Relaxed structures from a DFT study of SiH2(NMe2)2 adsorbed on α-cristobalite SiO2(101) with 4.9 single silanols per nm²

They can include metastable forms and reference structures, such as a clean host or a free molecule. Learned potentials proposed many of the starting structures, and made any amorphous part.

A slab (C4H30N2O64Si33), relaxed in r2SCAN+rVV10 with the first 40 atoms held:
133
Lattice="12.8567 0 0 -2.0524 12.6918 0 0 0 29" pbc="T T F"
H 7.08 2.814 5
H 3.353 5.987 5
H -0.375 9.16 5
H 8.755 12.333 5
H 1.73 0.184 5.474
H 10.859 3.357 5.474
H 7.132 6.53 5.474
H 3.405 9.703 5.474
O 5.86 1.102 6.332
O 2.133 4.275 6.332
O 11.262 7.448 6.332
O 7.535 10.621 6.332
Si 6.589 2.542 6.355
Si 2.862 5.715 6.355
Si -0.866 8.888 6.355
Si 8.264 12.061 6.355
Si 2.254 0.294 6.843
O 9.267 0.518 6.773
Si 11.383 3.467 6.843
O 5.539 3.691 6.773
Si 7.656 6.64 6.843
O 1.812 6.864 6.773
Si 3.929 9.813 6.843
O 10.941 10.037 6.773
O 0 2.816 6.898
O 9.129 5.989 6.898
O 5.402 9.162 6.898
O 1.675 12.335 6.898
Si 5.232 0.017 7.345
O 2.383 1.84 7.29
Si 1.505 3.19 7.345
O 11.512 5.013 7.29
Si 10.634 6.363 7.345
O 7.785 8.186 7.29
Si 6.907 9.536 7.345
O 4.058 11.358 7.29
O 7.806 2.577 7.414
O 4.078 5.75 7.414
O 0.351 8.923 7.414
O 9.48 12.096 7.414
Si 9.102 1.722 7.84
O 10.41 2.67 7.866
Si 5.379 4.891 7.851
O 6.679 5.849 7.862
Si 1.649 8.064 7.855
O 2.953 9.018 7.864
Si 10.779 11.239 7.854
O -0.774 12.192 7.865
O 5.255 0.648 8.828
O 1.55 3.804 8.835
O 10.68 7.01 8.82
O 6.906 10.163 8.836
O 8.863 1.147 9.325
O 5.207 4.296 9.341
O 1.447 7.493 9.355
O 10.582 10.688 9.363
O 9.237 5.314 10.2
O 1.764 11.657 10.243
Si 4.598 0.387 10.274
O 0.13 2.14 10.292
Si 0.92 3.553 10.296
Si 10.015 6.731 10.256
O 5.467 8.517 10.291
Si 6.26 9.926 10.297
O 3.578 1.588 10.624
O -0.11 4.759 10.612
O 8.983 7.923 10.6
O 5.268 11.139 10.675
Si 9.405 1.35 10.83
Si 5.697 4.516 10.869
Si 1.937 7.676 10.89
Si 11.063 10.864 10.9
O 10.866 0.687 10.971
O 7.175 3.908 11.112
O 3.404 7.045 11.1
O -0.318 10.254 11.113
O 9.566 2.908 11.227
O 5.81 6.084 11.222
Si 8.722 4.279 11.343
O 2.053 9.238 11.287
O 5.751 0.388 11.403
Si 12.376 1.108 11.377
O 2.076 3.572 11.423
O 11.167 6.734 11.391
Si 4.941 7.436 11.386
O 7.448 9.914 11.401
Si 1.228 10.621 11.374
O -1.703 12.41 11.362
Si 8.763 9.043 11.745
O 8.367 0.61 11.82
Si 3.408 2.716 11.784
O 4.66 3.739 11.827
Si -0.364 5.877 11.753
O 0.89 6.892 11.847
O 10.034 10.039 11.842
Si 5.05 12.288 11.802
O 12.474 1.844 12.82
O 8.959 4.971 12.805
O 1.403 11.315 12.843
O 5.085 8.03 12.887
H 9.875 4.948 13.118
H 3.132 1.06 13.237
O 3.269 2.013 13.235
O -0.713 5.133 13.163
H 8.705 7.387 13.249
H 5.977 8.223 13.197
O 8.465 8.318 13.176
H 2.292 11.294 13.219
H 8.321 11.874 13.232
H -0.368 4.237 13.264
O 4.815 11.673 13.275
H 12.227 1.304 13.613
H 5.543 11.752 13.938
H 9.574 1.376 14.21
H 10.437 11.199 14.266
Si 10.112 0.015 14.42
H 7.548 9.965 14.753
H -1.214 12.307 14.934
N 11.703 0.289 15.063
C 10.636 11.901 15.077
N 6.808 11.868 15.282
C 6.958 10.436 15.541
H 5.975 9.954 15.565
H 0.055 1.703 16.047
H 10.625 11.35 16.026
H 7.981 0.911 16.077
C 11.915 1.259 16.132
H 11.178 2.061 16.062
C 6.039 12.545 16.321
H 5.038 12.108 16.389
H 7.451 10.245 16.502
H 11.836 0.8 17.126
H 6.513 12.458 17.307

A slab (C4H30N2O64Si33), relaxed in r2SCAN+rVV10 with the first 40 atoms held:
133
Lattice="12.8567 0 0 -2.0524 12.6918 0 0 0 29" pbc="T T F"
H 7.08 2.814 5
H 3.353 5.987 5
H -0.375 9.16 5
H 8.755 12.333 5
H 1.73 0.184 5.474
H 10.859 3.357 5.474
H 7.132 6.53 5.474
H 3.405 9.703 5.474
O 5.86 1.102 6.332
O 2.133 4.275 6.332
O 11.262 7.448 6.332
O 7.535 10.621 6.332
Si 6.589 2.542 6.355
Si 2.862 5.715 6.355
Si -0.866 8.888 6.355
Si 8.264 12.061 6.355
Si 2.254 0.294 6.843
O 9.267 0.518 6.773
Si 11.383 3.467 6.843
O 5.539 3.691 6.773
Si 7.656 6.64 6.843
O 1.812 6.864 6.773
Si 3.929 9.813 6.843
O 10.941 10.037 6.773
O 0 2.816 6.898
O 9.129 5.989 6.898
O 5.402 9.162 6.898
O 1.675 12.335 6.898
Si 5.232 0.017 7.345
O 2.383 1.84 7.29
Si 1.505 3.19 7.345
O 11.512 5.013 7.29
Si 10.634 6.363 7.345
O 7.785 8.186 7.29
Si 6.907 9.536 7.345
O 4.058 11.358 7.29
O 7.806 2.577 7.414
O 4.078 5.75 7.414
O 0.351 8.923 7.414
O 9.48 12.096 7.414
Si 1.645 8.064 7.845
Si 9.105 1.719 7.857
O 10.408 2.673 7.864
Si 5.376 4.894 7.855
O 6.682 5.845 7.864
O 2.953 9.014 7.866
Si 10.782 11.239 7.853
O -0.774 12.196 7.862
O 5.261 0.658 8.825
O 1.534 3.833 8.822
O 10.654 6.995 8.829
O 6.946 10.144 8.838
O 1.39 7.48 9.326
O 8.914 1.159 9.363
O 5.174 4.343 9.361
O 10.611 10.672 9.355
O 0.066 2.157 10.21
O 9.203 5.331 10.25
O 1.777 11.655 10.223
Si 4.6 0.388 10.266
Si 0.857 3.57 10.255
Si 9.991 6.75 10.274
O 5.482 8.499 10.282
Si 6.293 9.899 10.29
O 3.571 1.581 10.617
O -0.165 4.769 10.601
O 8.98 7.958 10.618
O 5.283 11.124 10.595
Si 1.914 7.662 10.842
Si 9.38 1.357 10.904
Si 5.637 4.538 10.901
Si 11.082 10.887 10.891
O 3.379 7.013 10.982
O 10.859 0.76 11.143
O 7.113 3.931 11.13
O -0.302 10.279 11.15
O 2.059 9.224 11.234
O 9.48 2.92 11.303
O 5.732 6.087 11.347
O -1.664 12.454 11.27
O 5.759 0.399 11.396
Si 12.407 1.136 11.366
O 2.012 3.571 11.387
Si 8.655 4.306 11.385
O 11.153 6.75 11.4
Si 4.882 7.469 11.383
O 7.444 9.91 11.425
Si 1.256 10.618 11.362
Si 5.032 12.228 11.749
O 8.338 0.554 11.849
Si 3.333 2.714 11.751
O 4.603 3.711 11.838
Si -0.383 5.889 11.752
O 0.884 6.892 11.826
Si 8.789 9.076 11.785
O 10.027 10.115 11.833
O -0.22 1.853 12.817
O 8.831 5.01 12.848
O 4.965 8.21 12.814
O 1.518 11.295 12.825
H 2.44 11.287 13.121
H 0.683 1.803 13.161
O 2.989 2.004 13.178
H 9.733 5.04 13.194
O -0.686 5.162 13.179
H 8.485 7.42 13.235
O 8.67 8.365 13.234
H 5.017 10.567 13.244
O 4.684 11.47 13.151
H 3.349 1.123 13.328
H -0.415 4.239 13.26
H 2.819 5.41 13.618
H 4.729 7.659 13.635
H 0.83 8.602 13.918
H 2.599 8.632 13.921
H 5.232 5.006 13.995
H 6.464 6.203 14.415
C 1.718 8.53 14.558
C 5.549 5.716 14.762
Si 2.87 6.045 14.963
N 4.497 6.714 14.992
H 1.697 9.384 15.248
N 1.747 7.278 15.29
H -0.345 7.031 15.481
H 5.782 5.157 15.676
H 5.772 8.153 15.837
H 2.662 5.003 16.006
C 0.561 7.071 16.099
C 4.852 7.618 16.087
H 4.055 8.344 16.244
H 0.635 6.135 16.653
H 0.443 7.888 16.821
H 5.018 7.077 17.028

A slab (C4H30N2O64Si33), relaxed in r2SCAN+rVV10 with the first 40 atoms held:
133
Lattice="12.8567 0 0 -2.0524 12.6918 0 0 0 29" pbc="T T F"
H 7.08 2.814 5
H 3.353 5.987 5
H -0.375 9.16 5
H 8.755 12.333 5
H 1.73 0.184 5.474
H 10.859 3.357 5.474
H 7.132 6.53 5.474
H 3.405 9.703 5.474
O 5.86 1.102 6.332
O 2.133 4.275 6.332
O 11.262 7.448 6.332
O 7.535 10.621 6.332
Si 6.589 2.542 6.355
Si 2.862 5.715 6.355
Si -0.866 8.888 6.355
Si 8.264 12.061 6.355
Si 2.254 0.294 6.843
O 9.267 0.518 6.773
Si 11.383 3.467 6.843
O 5.539 3.691 6.773
Si 7.656 6.64 6.843
O 1.812 6.864 6.773
Si 3.929 9.813 6.843
O 10.941 10.037 6.773
O 0 2.816 6.898
O 9.129 5.989 6.898
O 5.402 9.162 6.898
O 1.675 12.335 6.898
Si 5.232 0.017 7.345
O 2.383 1.84 7.29
Si 1.505 3.19 7.345
O 11.512 5.013 7.29
Si 10.634 6.363 7.345
O 7.785 8.186 7.29
Si 6.907 9.536 7.345
O 4.058 11.358 7.29
O 7.806 2.577 7.414
O 4.078 5.75 7.414
O 0.351 8.923 7.414
O 9.48 12.096 7.414
Si 1.649 8.065 7.847
Si 9.105 1.718 7.855
O 10.407 2.674 7.864
Si 5.375 4.892 7.851
O 6.68 5.845 7.865
O 2.954 9.018 7.865
Si 10.782 11.239 7.853
O -0.774 12.195 7.862
O 5.268 0.669 8.819
O 1.534 3.839 8.82
O 10.635 6.986 8.837
O 6.933 10.159 8.83
O 5.158 4.319 9.345
O 1.432 7.483 9.336
O 8.918 1.142 9.354
O 10.613 10.675 9.358
O 0.059 2.177 10.211
O 1.791 11.666 10.213
Si 4.604 0.404 10.259
Si 0.857 3.586 10.255
O 9.189 5.365 10.317
Si 9.991 6.773 10.302
O 5.506 8.507 10.305
Si 6.288 9.923 10.285
O 3.563 1.588 10.605
O -0.153 4.793 10.602
O 9.004 8.003 10.648
O 5.264 11.135 10.596
Si 9.392 1.357 10.889
Si 5.646 4.505 10.877
Si 1.944 7.681 10.857
Si -1.754 10.902 10.888
O 3.409 7.041 11.047
O 10.868 0.75 11.134
O 7.113 3.872 11.079
O -0.283 10.29 11.139
O 2.084 9.246 11.235
O 9.501 2.923 11.262
O 5.763 6.059 11.297
O -1.643 12.471 11.255
O 5.759 0.425 11.392
Si 12.411 1.144 11.361
O 2.014 3.579 11.385
Si 8.639 4.284 11.397
O 11.169 6.768 11.412
Si 4.938 7.449 11.396
O 7.454 9.971 11.401
Si 1.272 10.635 11.356
Si 3.331 2.716 11.745
Si 5.03 12.253 11.743
O 8.347 0.563 11.84
O 4.606 3.706 11.831
Si -0.362 5.909 11.76
O 0.9 6.92 11.829
Si 8.792 9.14 11.792
O 10.061 10.135 11.851
O -0.224 1.853 12.815
O 1.527 11.32 12.817
O 8.718 4.892 12.899
O 5.128 8.131 12.852
H 2.449 11.315 13.117
H 0.679 1.814 13.16
O 2.99 2.001 13.17
H -0.444 4.24 13.243
O -0.618 5.187 13.195
H 9.577 5.181 13.225
O 4.675 11.512 13.154
H 3.337 1.113 13.309
O 8.618 8.494 13.267
H 5.068 10.642 13.295
H 7.761 8.087 13.429
H 2.823 5.405 13.585
H 4.835 7.573 13.656
H 0.942 8.643 13.906
H 2.711 8.621 13.912
H 5.215 4.898 13.976
H 6.5 6.02 14.431
C 1.826 8.544 14.547
C 5.552 5.581 14.757
Si 2.891 6.02 14.938
N 4.545 6.627 14.984
H 1.829 9.398 15.237
N 1.817 7.292 15.279
H -0.283 7.108 15.458
H 5.742 5 15.668
H 5.87 7.989 15.885
H 2.647 4.976 15.97
C 0.62 7.118 16.081
C 4.919 7.492 16.104
H 4.154 8.253 16.258
H 0.662 6.178 16.631
H 0.524 7.936 16.805
H 5.041 6.927 17.037

A slab (C4H30N2O64Si33), relaxed in r2SCAN+rVV10 with the first 40 atoms held:
133
Lattice="12.8567 0 0 -2.0524 12.6918 0 0 0 29" pbc="T T F"
H 7.08 2.814 5
H 3.353 5.987 5
H -0.375 9.16 5
H 8.755 12.333 5
H 1.73 0.184 5.474
H 10.859 3.357 5.474
H 7.132 6.53 5.474
H 3.405 9.703 5.474
O 5.86 1.102 6.332
O 2.133 4.275 6.332
O 11.262 7.448 6.332
O 7.535 10.621 6.332
Si 6.589 2.542 6.355
Si 2.862 5.715 6.355
Si -0.866 8.888 6.355
Si 8.264 12.061 6.355
Si 2.254 0.294 6.843
O 9.267 0.518 6.773
Si 11.383 3.467 6.843
O 5.539 3.691 6.773
Si 7.656 6.64 6.843
O 1.812 6.864 6.773
Si 3.929 9.813 6.843
O 10.941 10.037 6.773
O 0 2.816 6.898
O 9.129 5.989 6.898
O 5.402 9.162 6.898
O 1.675 12.335 6.898
Si 5.232 0.017 7.345
O 2.383 1.84 7.29
Si 1.505 3.19 7.345
O 11.512 5.013 7.29
Si 10.634 6.363 7.345
O 7.785 8.186 7.29
Si 6.907 9.536 7.345
O 4.058 11.358 7.29
O 7.806 2.577 7.414
O 4.078 5.75 7.414
O 0.351 8.923 7.414
O 9.48 12.096 7.414
Si 9.101 1.718 7.851
O 10.408 2.669 7.866
Si 5.38 4.893 7.852
O 6.681 5.849 7.862
Si 1.651 8.066 7.854
O 2.954 9.02 7.863
Si 10.779 11.238 7.852
O -0.775 12.193 7.865
O 5.251 0.657 8.824
O 1.528 3.804 8.838
O 10.668 7 8.825
O 6.939 10.181 8.821
O 8.86 1.151 9.344
O 10.583 10.661 9.35
O 5.201 4.329 9.354
O 1.461 7.508 9.36
O 9.239 5.31 10.236
O 5.468 8.511 10.21
O 1.735 11.693 10.238
Si 4.582 0.416 10.268
O 0.033 2.194 10.285
Si 0.876 3.579 10.294
Si 10.001 6.739 10.264
Si 6.258 9.924 10.254
O 3.572 1.626 10.61
O -0.118 4.813 10.614
O 8.966 7.937 10.589
O 5.239 11.127 10.59
Si 9.362 1.327 10.872
Si 5.672 4.546 10.89
Si 1.935 7.722 10.896
Si 11.046 10.868 10.888
O 10.831 0.683 11.029
O 7.146 3.938 11.138
O 3.407 7.112 11.14
O -0.336 10.269 11.136
O 9.502 2.885 11.28
O 5.791 6.114 11.267
O 2.045 9.287 11.284
O -1.706 12.433 11.272
O 5.746 0.415 11.39
Si 12.352 1.111 11.361
O 2.03 3.57 11.423
Si 8.699 4.283 11.378
O 11.154 6.777 11.399
Si 4.955 7.488 11.365
O 7.412 9.923 11.388
Si 1.207 10.663 11.379
Si 8.734 9.059 11.735
Si 5.006 12.237 11.749
O 8.333 0.539 11.842
Si 3.377 2.736 11.782
O 4.614 3.779 11.83
Si -0.371 5.928 11.759
O 0.888 6.939 11.849
O 9.997 10.066 11.827
O 12.516 1.801 12.826
O 8.934 4.985 12.833
O 5.183 8.204 12.816
O 1.396 11.368 12.839
O 8.399 8.315 13.149
H 3.104 1.074 13.246
O 3.242 2.027 13.227
H 9.837 4.935 13.176
O -0.72 5.211 13.18
H 6.082 8.144 13.167
H 2.302 11.402 13.175
O 4.669 11.494 13.158
H 8.712 7.408 13.252
H 4.954 10.577 13.251
H -0.273 4.381 13.379
H -0.104 1.2 13.544
H -0.286 8.752 13.605
H 8.885 12.148 13.723
H 10.857 8.826 14.059
H 7.773 10.822 14.072
H -1.617 12.212 14.081
C -0.985 8.785 14.453
C 8.453 11.552 14.529
H -0.867 7.849 15.013
H 1.372 9.892 15.184
H 7.843 12.216 15.157
N -0.739 9.925 15.314
N 9.487 10.874 15.281
Si -1.722 11.319 15.287
H 8.346 9.185 15.784
C 0.569 9.896 15.934
C 8.962 9.951 16.269
H -1.234 12.119 16.447
H 0.683 8.994 16.547
H 0.707 10.766 16.576
H 9.781 9.449 16.787
H 8.341 10.462 17.017
